Relaxed structures from a DFT study of a neutral C atom on Si's site in clean Si(001)-2×1

They can include metastable forms and reference structures, such as a clean host or a free molecule. Learned potentials proposed many of the starting structures, and made any amorphous part.

A slab (CH32Si223), relaxed in r2SCAN+rVV10 with the first 64 atoms held:
256
Lattice="15.3748 0 0 0 15.3748 0 0 0 32.5" pbc="T T F"
H 1.133 1.922 6
H 2.711 1.922 6
H 4.977 1.922 6
H 6.554 1.922 6
H 8.82 1.922 6
H 10.398 1.922 6
H 12.664 1.922 6
H 14.242 1.922 6
H 1.133 5.766 6
H 2.711 5.766 6
H 4.977 5.766 6
H 6.554 5.766 6
H 8.82 5.766 6
H 10.398 5.766 6
H 12.664 5.766 6
H 14.242 5.766 6
H 1.133 9.609 6
H 2.711 9.609 6
H 4.977 9.609 6
H 6.554 9.609 6
H 8.82 9.609 6
H 10.398 9.609 6
H 12.664 9.609 6
H 14.242 9.609 6
H 1.133 13.453 6
H 2.711 13.453 6
H 4.977 13.453 6
H 6.554 13.453 6
H 8.82 13.453 6
H 10.398 13.453 6
H 12.664 13.453 6
H 14.242 13.453 6
Si 0 1.922 6.968
Si 3.844 1.922 6.968
Si 7.687 1.922 6.968
Si 11.531 1.922 6.968
Si 0 5.766 6.968
Si 3.844 5.766 6.968
Si 7.687 5.766 6.968
Si 11.531 5.766 6.968
Si 0 9.609 6.968
Si 3.844 9.609 6.968
Si 7.687 9.609 6.968
Si 11.531 9.609 6.968
Si 0 13.453 6.968
Si 3.844 13.453 6.968
Si 7.687 13.453 6.968
Si 11.531 13.453 6.968
Si 0 0 8.327
Si 3.844 0 8.327
Si 7.687 0 8.327
Si 11.531 0 8.327
Si 0 3.844 8.327
Si 3.844 3.844 8.327
Si 7.687 3.844 8.327
Si 11.531 3.844 8.327
Si 0 7.687 8.327
Si 3.844 7.687 8.327
Si 7.687 7.687 8.327
Si 11.531 7.687 8.327
Si 0 11.531 8.327
Si 3.844 11.531 8.327
Si 7.687 11.531 8.327
Si 11.531 11.531 8.327
Si 1.926 0.008 9.686
Si 5.765 0.002 9.686
Si 9.611 0.002 9.678
Si 13.449 0.007 9.692
Si 1.923 3.845 9.681
Si 5.766 3.845 9.686
Si 9.609 3.845 9.678
Si 13.451 3.845 9.688
Si 1.924 7.686 9.681
Si 5.766 7.686 9.686
Si 9.609 7.686 9.678
Si 13.451 7.686 9.688
Si 1.925 11.523 9.686
Si 5.764 11.529 9.686
Si 9.61 11.529 9.678
Si 13.449 11.524 9.692
Si 1.934 1.934 11.049
Si 5.765 1.925 11.046
Si 9.609 1.925 11.032
Si 1.926 5.765 11.036
Si 5.768 5.765 11.047
Si 9.607 5.766 11.032
Si 13.448 5.766 11.05
Si 1.934 9.596 11.049
Si 5.765 9.606 11.046
Si 9.609 9.606 11.032
Si 1.922 13.453 11.029
Si 5.765 13.453 11.042
Si 9.61 13.453 11.027
Si 13.452 13.453 11.043
Si 13.441 1.933 11.061
Si 13.441 9.598 11.061
Si 0.007 1.927 12.397
Si 3.855 1.946 12.423
Si 7.696 1.921 12.391
Si 11.504 1.945 12.421
Si 0.008 5.765 12.393
Si 3.842 5.765 12.402
Si 7.697 5.765 12.398
Si 11.515 5.766 12.402
Si 0.007 9.603 12.397
Si 3.855 9.586 12.423
Si 7.695 9.608 12.391
Si 11.504 9.588 12.421
Si 0.008 13.453 12.392
Si 3.835 13.453 12.391
Si 7.697 13.453 12.388
Si 11.522 13.453 12.391
Si 0.008 0.002 13.747
Si 3.829 0.003 13.747
Si 7.698 -0.001 13.744
Si 11.512 0.002 13.747
Si 0.016 11.529 13.746
Si 3.836 11.529 13.748
Si 7.706 11.532 13.742
Si 11.52 11.53 13.749
Si 0.015 3.849 13.753
Si 7.704 3.839 13.75
Si 3.871 3.877 13.799
Si 11.488 3.875 13.796
Si 0.006 7.681 13.754
Si 3.863 7.653 13.797
Si 7.695 7.69 13.752
Si 11.48 7.657 13.793
Si 1.918 0.003 15.128
Si 5.763 0.001 15.072
Si 9.604 0 15.129
Si 13.445 0.003 15.075
Si 1.93 3.848 15.133
Si 5.827 3.893 15.147
Si 13.451 3.85 15.082
Si 5.814 7.635 15.148
Si 1.922 7.683 15.132
Si 13.439 7.681 15.081
Si 1.926 11.529 15.128
Si 5.774 11.531 15.07
Si 9.612 11.531 15.129
Si 13.457 11.528 15.075
Si 9.56 3.887 15.196
Si 9.551 7.644 15.195
Si 5.774 1.925 16.412
Si 13.449 1.925 16.421
Si 13.4 5.765 16.429
Si 5.772 9.606 16.409
Si 13.449 9.606 16.421
Si 5.765 13.453 16.411
Si 13.452 13.453 16.415
Si 1.924 1.924 16.496
Si 9.606 1.924 16.492
Si 1.958 5.766 16.495
Si 1.923 9.607 16.495
Si 9.605 9.607 16.491
Si 1.921 13.454 16.491
Si 9.609 13.453 16.493
Si 6.039 5.763 16.616
Si 9.333 5.766 16.673
Si 3.89 1.929 17.806
Si 11.567 1.931 17.815
Si 15.335 1.925 17.812
Si 7.651 2.016 17.802
Si 3.967 5.763 17.803
C 7.652 5.767 17.794
Si 11.47 5.765 17.815
Si 15.329 5.768 17.804
Si 7.647 9.515 17.797
Si 3.889 9.603 17.805
Si 11.567 9.601 17.814
Si 15.334 9.608 17.811
Si 3.883 13.452 17.804
Si 7.645 13.454 17.801
Si 11.572 13.453 17.809
Si 15.334 13.455 17.807
Si 7.663 7.403 18.95
Si 7.627 4.128 18.953
Si 7.655 0.043 19.146
Si 7.602 11.486 19.139
Si 3.931 0.003 19.154
Si 11.619 0.002 19.162
Si 15.342 0.001 19.165
Si 3.876 3.854 19.161
Si 11.564 3.853 19.176
Si 15.289 3.852 19.16
Si 3.928 7.676 19.156
Si 11.613 7.676 19.169
Si 15.34 7.683 19.165
Si 3.879 11.528 19.158
Si 11.567 11.529 19.164
Si 15.289 11.534 19.16
Si 9.531 3.896 20.326
Si 9.588 7.62 20.313
Si 1.958 0 20.391
Si 1.887 3.852 20.392
Si 1.955 7.68 20.392
Si 1.89 11.531 20.39
Si 9.569 11.522 20.376
Si 9.636 15.371 20.381
Si 5.792 3.91 20.54
Si 5.849 7.623 20.541
Si 5.805 0.007 20.617
Si 13.486 0.002 20.64
Si 13.428 3.854 20.639
Si 13.485 7.683 20.639
Si 5.745 11.524 20.615
Si 13.426 11.533 20.638
Si 9.563 9.563 21.643
Si 1.918 1.927 21.713
Si 9.561 1.949 21.658
Si 1.921 5.765 21.734
Si 9.612 5.762 21.728
Si 1.917 9.606 21.714
Si 9.603 13.444 21.715
Si 1.932 13.452 21.722
Si 13.457 1.93 22.03
Si 5.798 1.967 21.956
Si 5.765 5.768 22.016
Si 5.799 9.568 21.958
Si 13.45 9.607 22.03
Si 5.777 13.452 22.012
Si 13.464 13.455 22.045
Si 13.459 5.768 22.05
Si 3.761 1.853 23.212
Si 11.388 1.858 23.203
Si 7.793 2.041 23.241
Si 3.759 9.485 23.216
Si 11.376 9.494 23.194
Si 7.799 9.692 23.229
Si 0.117 2.028 23.273
Si 0.117 5.653 23.29
Si 7.789 5.652 23.267
Si 3.743 5.884 23.267
Si 11.422 5.895 23.282
Si 0.114 9.706 23.269
Si 0.131 13.34 23.28
Si 7.795 13.343 23.262
Si 3.755 13.568 23.253
Si 11.42 13.576 23.266
Si 1.02 0.003 23.993
Si 8.665 0.009 23.976
Si 2.865 3.858 23.994
Si 10.514 3.875 23.986
Si 1.009 7.683 24.006
Si 8.681 7.673 23.996
Si 2.896 11.524 23.969
Si 10.519 11.54 23.957
Si 3.256 0.031 24.684
Si 10.884 0.048 24.67
Si 0.647 3.835 24.739
Si 8.297 3.84 24.725
Si 3.237 7.704 24.716
Si 10.901 7.719 24.721
Si 0.678 11.516 24.718
Si 8.313 11.509 24.687

A slab (CH32Si223), relaxed in r2SCAN+rVV10 with the first 64 atoms held:
256
Lattice="15.3748 0 0 0 15.3748 0 0 0 32.5" pbc="T T F"
H 1.133 1.922 6
H 2.711 1.922 6
H 4.977 1.922 6
H 6.554 1.922 6
H 8.82 1.922 6
H 10.398 1.922 6
H 12.664 1.922 6
H 14.242 1.922 6
H 1.133 5.766 6
H 2.711 5.766 6
H 4.977 5.766 6
H 6.554 5.766 6
H 8.82 5.766 6
H 10.398 5.766 6
H 12.664 5.766 6
H 14.242 5.766 6
H 1.133 9.609 6
H 2.711 9.609 6
H 4.977 9.609 6
H 6.554 9.609 6
H 8.82 9.609 6
H 10.398 9.609 6
H 12.664 9.609 6
H 14.242 9.609 6
H 1.133 13.453 6
H 2.711 13.453 6
H 4.977 13.453 6
H 6.554 13.453 6
H 8.82 13.453 6
H 10.398 13.453 6
H 12.664 13.453 6
H 14.242 13.453 6
Si 0 1.922 6.968
Si 3.844 1.922 6.968
Si 7.687 1.922 6.968
Si 11.531 1.922 6.968
Si 0 5.766 6.968
Si 3.844 5.766 6.968
Si 7.687 5.766 6.968
Si 11.531 5.766 6.968
Si 0 9.609 6.968
Si 3.844 9.609 6.968
Si 7.687 9.609 6.968
Si 11.531 9.609 6.968
Si 0 13.453 6.968
Si 3.844 13.453 6.968
Si 7.687 13.453 6.968
Si 11.531 13.453 6.968
Si 0 0 8.327
Si 3.844 0 8.327
Si 7.687 0 8.327
Si 11.531 0 8.327
Si 0 3.844 8.327
Si 3.844 3.844 8.327
Si 7.687 3.844 8.327
Si 11.531 3.844 8.327
Si 0 7.687 8.327
Si 3.844 7.687 8.327
Si 7.687 7.687 8.327
Si 11.531 7.687 8.327
Si 0 11.531 8.327
Si 3.844 11.531 8.327
Si 7.687 11.531 8.327
Si 11.531 11.531 8.327
Si 1.925 0.008 9.686
Si 5.764 0.002 9.686
Si 9.61 0.002 9.678
Si 13.449 0.007 9.692
Si 1.924 3.845 9.681
Si 5.766 3.845 9.686
Si 9.609 3.845 9.678
Si 13.451 3.845 9.688
Si 1.923 7.686 9.681
Si 5.766 7.686 9.686
Si 9.609 7.686 9.678
Si 13.451 7.686 9.688
Si 1.926 11.523 9.686
Si 5.765 11.529 9.686
Si 9.611 11.529 9.678
Si 13.449 11.524 9.692
Si 1.934 1.935 11.049
Si 5.765 1.925 11.046
Si 9.609 1.925 11.032
Si 1.926 5.766 11.036
Si 5.768 5.766 11.047
Si 9.607 5.766 11.032
Si 13.448 5.766 11.05
Si 1.934 9.597 11.049
Si 5.765 9.606 11.046
Si 9.609 9.606 11.032
Si 1.922 13.453 11.029
Si 5.765 13.453 11.042
Si 9.61 13.453 11.027
Si 13.452 13.453 11.043
Si 13.441 1.933 11.061
Si 13.441 9.598 11.061
Si 0.007 1.928 12.397
Si 3.855 1.946 12.423
Si 7.695 1.922 12.391
Si 11.504 1.944 12.421
Si 0.008 5.765 12.393
Si 3.842 5.767 12.402
Si 7.696 5.765 12.398
Si 11.516 5.766 12.402
Si 0.007 9.603 12.397
Si 3.855 9.585 12.423
Si 7.696 9.609 12.391
Si 11.504 9.587 12.421
Si 0.008 13.452 12.392
Si 3.836 13.453 12.391
Si 7.697 13.452 12.388
Si 11.523 13.453 12.391
Si 0.016 0.001 13.746
Si 3.836 0.002 13.748
Si 7.706 -0.001 13.742
Si 11.52 0.002 13.749
Si 0.008 11.529 13.748
Si 3.829 11.529 13.747
Si 7.698 11.532 13.744
Si 11.512 11.529 13.747
Si 0.006 3.849 13.754
Si 7.695 3.84 13.752
Si 3.863 3.878 13.797
Si 11.48 3.875 13.794
Si 0.015 7.681 13.753
Si 3.871 7.654 13.799
Si 7.704 7.691 13.75
Si 11.488 7.656 13.796
Si 1.926 0.002 15.128
Si 5.774 0 15.07
Si 9.612 0 15.129
Si 13.457 0.003 15.075
Si 1.922 3.848 15.132
Si 5.814 3.896 15.147
Si 13.439 3.851 15.082
Si 5.827 7.638 15.147
Si 1.931 7.683 15.133
Si 13.451 7.681 15.082
Si 1.918 11.529 15.128
Si 5.763 11.53 15.072
Si 9.604 11.531 15.128
Si 13.445 11.528 15.075
Si 9.551 3.887 15.195
Si 9.56 7.643 15.196
Si 5.772 1.925 16.408
Si 13.449 1.925 16.421
Si 13.4 5.766 16.429
Si 5.774 9.606 16.412
Si 13.45 9.606 16.421
Si 5.765 13.453 16.411
Si 13.452 13.452 16.415
Si 1.923 1.924 16.495
Si 9.605 1.924 16.491
Si 1.958 5.765 16.495
Si 1.924 9.607 16.496
Si 9.606 9.607 16.492
Si 1.921 13.452 16.491
Si 9.609 13.452 16.493
Si 6.039 5.768 16.616
Si 9.333 5.765 16.673
Si 3.889 1.928 17.805
Si 11.567 1.929 17.814
Si 15.334 1.925 17.812
Si 7.647 2.017 17.797
Si 3.967 5.768 17.803
C 7.652 5.765 17.794
Si 11.47 5.765 17.815
Si 15.329 5.764 17.804
Si 7.651 9.515 17.802
Si 3.89 9.602 17.806
Si 11.567 9.6 17.815
Si 15.335 9.607 17.812
Si 3.883 13.454 17.804
Si 7.645 13.453 17.801
Si 11.572 13.452 17.809
Si 15.334 13.451 17.807
Si 7.663 4.128 18.95
Si 7.627 7.403 18.953
Si 7.602 0.045 19.138
Si 7.655 11.488 19.146
Si 3.879 0.004 19.158
Si 11.568 0.001 19.164
Si 15.34 3.849 19.165
Si 3.928 3.855 19.156
Si 11.614 3.854 19.169
Si 3.877 7.677 19.161
Si 11.564 7.677 19.176
Si 15.289 7.68 19.16
Si 3.931 11.528 19.154
Si 11.619 11.528 19.162
Si 15.342 11.532 19.165
Si 15.289 15.373 19.16
Si 9.588 3.909 20.312
Si 9.532 7.633 20.326
Si 1.89 0.003 20.39
Si 9.569 0.007 20.376
Si 1.955 3.854 20.392
Si 1.887 7.682 20.392
Si 1.958 11.534 20.391
Si 9.636 11.533 20.381
Si 5.849 3.908 20.541
Si 5.792 7.62 20.539
Si 5.745 0.007 20.615
Si 13.485 3.849 20.639
Si 13.428 7.677 20.639
Si 5.805 11.524 20.617
Si 13.487 11.53 20.64
Si 13.426 15.372 20.639
Si 9.563 1.966 21.642
Si 1.917 1.929 21.714
Si 1.922 5.769 21.734
Si 9.612 5.767 21.728
Si 1.919 9.608 21.713
Si 9.561 9.58 21.657
Si 1.932 13.457 21.722
Si 9.603 13.46 21.716
Si 13.45 1.923 22.031
Si 5.799 1.963 21.958
Si 5.765 5.763 22.016
Si 5.799 9.564 21.956
Si 13.458 9.601 22.031
Si 5.777 13.453 22.012
Si 13.464 13.451 22.045
Si 13.459 5.763 22.05
Si 7.799 1.84 23.228
Si 3.759 2.047 23.214
Si 11.376 2.038 23.194
Si 7.793 9.49 23.24
Si 3.762 9.677 23.211
Si 11.388 9.674 23.204
Si 0.113 1.822 23.269
Si 3.744 5.646 23.268
Si 11.422 5.637 23.281
Si 0.117 5.875 23.289
Si 7.789 5.879 23.267
Si 0.117 9.5 23.274
Si 3.755 13.337 23.254
Si 11.42 13.332 23.267
Si 0.132 13.562 23.28
Si 7.795 13.562 23.262
Si 2.897 0.006 23.969
Si 1.009 3.844 24.006
Si 8.68 3.859 23.996
Si 2.866 7.673 23.994
Si 10.514 7.659 23.987
Si 1.021 11.524 23.995
Si 8.665 11.522 23.976
Si 10.518 15.368 23.958
Si 0.68 0.012 24.718
Si 8.311 0.023 24.686
Si 3.237 3.826 24.716
Si 10.901 3.813 24.721
Si 0.648 7.693 24.739
Si 8.297 7.692 24.725
Si 3.258 11.498 24.684
Si 10.885 11.485 24.67

A slab (CH32Si223), relaxed in r2SCAN+rVV10 with the first 64 atoms held:
256
Lattice="15.3748 0 0 0 15.3748 0 0 0 32.5" pbc="T T F"
H 1.133 1.922 6
H 2.711 1.922 6
H 4.977 1.922 6
H 6.554 1.922 6
H 8.82 1.922 6
H 10.398 1.922 6
H 12.664 1.922 6
H 14.242 1.922 6
H 1.133 5.766 6
H 2.711 5.766 6
H 4.977 5.766 6
H 6.554 5.766 6
H 8.82 5.766 6
H 10.398 5.766 6
H 12.664 5.766 6
H 14.242 5.766 6
H 1.133 9.609 6
H 2.711 9.609 6
H 4.977 9.609 6
H 6.554 9.609 6
H 8.82 9.609 6
H 10.398 9.609 6
H 12.664 9.609 6
H 14.242 9.609 6
H 1.133 13.453 6
H 2.711 13.453 6
H 4.977 13.453 6
H 6.554 13.453 6
H 8.82 13.453 6
H 10.398 13.453 6
H 12.664 13.453 6
H 14.242 13.453 6
Si 0 1.922 6.968
Si 3.844 1.922 6.968
Si 7.687 1.922 6.968
Si 11.531 1.922 6.968
Si 0 5.766 6.968
Si 3.844 5.766 6.968
Si 7.687 5.766 6.968
Si 11.531 5.766 6.968
Si 0 9.609 6.968
Si 3.844 9.609 6.968
Si 7.687 9.609 6.968
Si 11.531 9.609 6.968
Si 0 13.453 6.968
Si 3.844 13.453 6.968
Si 7.687 13.453 6.968
Si 11.531 13.453 6.968
Si 0 0 8.327
Si 3.844 0 8.327
Si 7.687 0 8.327
Si 11.531 0 8.327
Si 0 3.844 8.327
Si 3.844 3.844 8.327
Si 7.687 3.844 8.327
Si 11.531 3.844 8.327
Si 0 7.687 8.327
Si 3.844 7.687 8.327
Si 7.687 7.687 8.327
Si 11.531 7.687 8.327
Si 0 11.531 8.327
Si 3.844 11.531 8.327
Si 7.687 11.531 8.327
Si 11.531 11.531 8.327
Si 1.922 0 9.675
Si 5.768 0 9.684
Si 9.607 0 9.676
Si 13.453 0 9.683
Si 1.922 3.844 9.673
Si 13.453 3.843 9.68
Si 5.784 3.874 9.709
Si 9.591 3.874 9.701
Si 1.922 7.687 9.671
Si 5.763 7.687 9.683
Si 9.612 7.687 9.675
Si 13.453 7.687 9.679
Si 1.922 11.531 9.673
Si 5.784 11.501 9.709
Si 9.591 11.5 9.702
Si 13.453 11.532 9.68
Si 1.924 1.923 11.024
Si 5.769 1.931 11.035
Si 9.606 1.931 11.02
Si 13.451 1.923 11.038
Si 1.924 5.767 11.021
Si 13.452 5.766 11.034
Si 1.924 9.608 11.021
Si 13.452 9.609 11.034
Si 5.769 13.444 11.035
Si 9.606 13.444 11.02
Si 1.924 13.452 11.024
Si 13.451 13.452 11.038
Si 5.81 5.814 11.095
Si 9.564 5.814 11.082
Si 5.81 9.561 11.095
Si 9.564 9.56 11.082
Si 0.008 1.922 12.383
Si 3.839 1.926 12.383
Si 11.519 1.926 12.383
Si 7.696 1.968 12.381
Si 0.009 5.766 12.378
Si 3.841 5.772 12.375
Si 11.519 5.771 12.374
Si 0.008 9.609 12.378
Si 3.841 9.604 12.375
Si 11.519 9.604 12.374
Si 3.839 13.449 12.383
Si 7.696 13.407 12.381
Si 11.519 13.45 12.383
Si 0.008 13.452 12.383
Si 7.695 6.037 12.563
Si 7.695 9.338 12.563
Si 0.009 0 13.736
Si 3.829 0 13.732
Si 7.697 0 13.723
Si 11.511 0 13.733
Si 0.017 3.845 13.734
Si 3.843 3.851 13.734
Si 7.704 3.936 13.73
Si 11.515 3.851 13.734
Si 0.01 7.687 13.731
Si 3.926 7.688 13.726
C 7.694 7.687 13.716
Si 11.424 7.688 13.721
Si 7.704 11.438 13.731
Si 0.017 11.529 13.734
Si 3.842 11.525 13.734
Si 11.514 11.525 13.734
Si 6.043 7.687 14.857
Si 9.326 7.688 14.9
Si 13.403 7.687 15.045
Si 1.919 0 15.114
Si 5.765 0 15.055
Si 9.599 0 15.111
Si 13.445 0 15.06
Si 1.931 3.846 15.111
Si 5.781 3.846 15.06
Si 9.603 3.845 15.113
Si 13.454 3.847 15.057
Si 1.965 7.688 15.098
Si 1.931 11.528 15.111
Si 5.781 11.529 15.06
Si 9.602 11.529 15.113
Si 13.454 11.528 15.057
Si 5.823 5.816 16.324
Si 5.823 9.558 16.324
Si 5.772 1.921 16.399
Si 13.45 1.924 16.401
Si 9.547 5.817 16.396
Si 13.445 5.774 16.392
Si 9.547 9.558 16.396
Si 13.444 9.601 16.393
Si 5.772 13.454 16.398
Si 13.45 13.451 16.4
Si 1.924 1.924 16.477
Si 9.603 1.922 16.476
Si 1.929 5.774 16.468
Si 1.929 9.601 16.468
Si 1.924 13.451 16.477
Si 9.603 13.453 16.476
Si 3.922 5.801 17.736
Si 11.527 5.801 17.735
Si 3.921 9.574 17.736
Si 11.527 9.573 17.735
Si 3.89 1.923 17.789
Si 7.647 1.92 17.799
Si 11.564 1.924 17.789
Si 15.335 1.924 17.791
Si 7.645 5.765 17.787
Si 15.335 5.776 17.782
Si 7.645 9.61 17.787
Si 15.335 9.6 17.782
Si 11.564 13.449 17.789
Si 3.89 13.451 17.788
Si 7.647 13.455 17.799
Si 15.335 13.452 17.791
Si 3.933 0 19.144
Si 11.611 -0.001 19.143
Si 15.341 0.001 19.147
Si 7.601 3.847 19.147
Si 3.901 3.87 19.11
Si 11.538 3.87 19.11
Si 15.29 3.853 19.136
Si 3.939 7.687 19.135
Si 7.654 7.687 19.145
Si 11.604 7.687 19.132
Si 15.342 7.688 19.149
Si 3.9 11.505 19.11
Si 7.6 11.529 19.147
Si 11.538 11.503 19.11
Si 15.29 11.523 19.135
Si 7.654 0 19.157
Si 1.906 3.863 20.349
Si 1.906 11.517 20.349
Si 1.958 0.002 20.374
Si 9.643 -0.001 20.386
Si 9.574 3.848 20.379
Si 1.963 7.689 20.372
Si 9.639 7.686 20.382
Si 9.574 11.525 20.379
Si 5.794 0 20.626
Si 13.479 0 20.613
Si 5.733 3.849 20.617
Si 13.405 3.86 20.59
Si 5.799 7.688 20.621
Si 13.475 7.687 20.608
Si 5.733 11.525 20.617
Si 13.405 11.514 20.59
Si 1.931 1.938 21.687
Si 9.609 1.925 21.711
Si 1.928 5.768 21.704
Si 9.607 5.765 21.716
Si 1.928 9.612 21.703
Si 9.606 9.606 21.716
Si 1.93 13.442 21.687
Si 9.609 13.447 21.711
Si 5.764 1.926 22.02
Si 13.443 1.934 21.996
Si 5.766 5.766 22.024
Si 13.446 5.767 22.011
Si 5.765 9.608 22.024
Si 13.446 9.607 22.01
Si 5.763 13.448 22.021
Si 13.443 13.44 21.997
Si 0.11 2.04 23.222
Si 0.109 5.656 23.243
Si 0.109 9.714 23.24
Si 0.109 13.33 23.224
Si 3.727 1.822 23.25
Si 11.422 1.822 23.252
Si 7.798 2.032 23.258
Si 7.797 5.658 23.264
Si 3.731 5.872 23.259
Si 11.42 5.875 23.26
Si 3.731 9.503 23.26
Si 11.42 9.502 23.259
Si 7.797 9.716 23.264
Si 7.798 13.341 23.257
Si 3.726 13.552 23.25
Si 11.422 13.556 23.253
Si 8.679 0 23.987
Si 2.842 3.847 23.994
Si 10.539 3.847 23.997
Si 0.99 7.684 23.978
Si 8.678 7.687 23.999
Si 2.84 11.527 23.994
Si 10.539 11.53 23.997
Si 0.977 15.372 23.951
Si 3.188 0 24.687
Si 10.902 0.001 24.703
Si 0.615 3.841 24.705
Si 8.316 3.843 24.721
Si 3.207 7.687 24.712
Si 10.902 7.689 24.718
Si 0.613 11.529 24.704
Si 8.316 11.531 24.721
